Relaxed surfaces of IrLa2 (R-3m)

Miller indices refer to the conventional cell with roughly a = 4.1 Å, c = 19.5 Å. A slab's termination, or an adsorbate's site, needn't be the most stable one. Unless it was free, the lattice is the bulk crystal's, which may come from another functional.

A (0001) slab (2 Ir and 4 La atoms), relaxed in RPBE:
6
Lattice="4.2946 0 0 -2.1473 3.7192 0 0 0 24.7994" pbc="T T F"
La 0 0 7.648
Ir 0 2.479 9.098
La 2.147 1.24 10.624
La 0 2.479 14.175
Ir 2.147 1.24 15.701
La 0 0 17.151

A (0001) slab with CO added as an adsorbate (1 C, 6 Ir, 12 La and 1 O atoms), relaxed in RPBE with the first 9 atoms held:
20
Lattice="0 7.4385 0 -6.4419 3.7192 0 0 0 24.7994" pbc="T T F"
La 0 0 6.398
La -2.147 3.719 6.398
La -4.295 7.438 6.398
Ir -4.295 2.479 7.848
Ir 0 2.479 7.848
Ir -2.147 6.199 7.848
La -2.147 1.24 9.374
La -4.295 4.959 9.374
La 0 4.959 9.374
La -4.29 2.479 12.818
La -6.439 6.195 12.818
La -2.16 6.206 12.831
Ir -2.135 1.237 14.316
Ir -4.286 4.95 14.316
Ir -6.434 8.674 14.278
La -0.02 0.016 15.886
La -2.171 3.729 15.886
La -4.315 7.45 15.911
C -6.329 8.613 16.594
O -0.932 5.497 17.173

A (0001) slab with CO added as an adsorbate (1 C, 6 Ir, 12 La and 1 O atoms), relaxed in RPBE with the first 9 atoms held:
20
Lattice="0 7.4385 0 -6.4419 3.7192 0 0 0 24.7994" pbc="T T F"
La 0 0 6.398
La -2.147 3.719 6.398
La -4.295 7.438 6.398
Ir -4.295 2.479 7.848
Ir 0 2.479 7.848
Ir -2.147 6.199 7.848
La -2.147 1.24 9.374
La -4.295 4.959 9.374
La 0 4.959 9.374
La -4.313 2.495 12.917
La -6.441 6.229 12.888
La -2.127 6.214 12.917
Ir -2.161 1.262 14.404
Ir -4.279 4.981 14.404
Ir -6.441 8.689 14.435
La -2.092 3.694 15.88
La -4.348 7.413 15.88
La -6.441 3.908 15.957
C -6.433 5.832 17.939
O -6.43 6.357 18.997
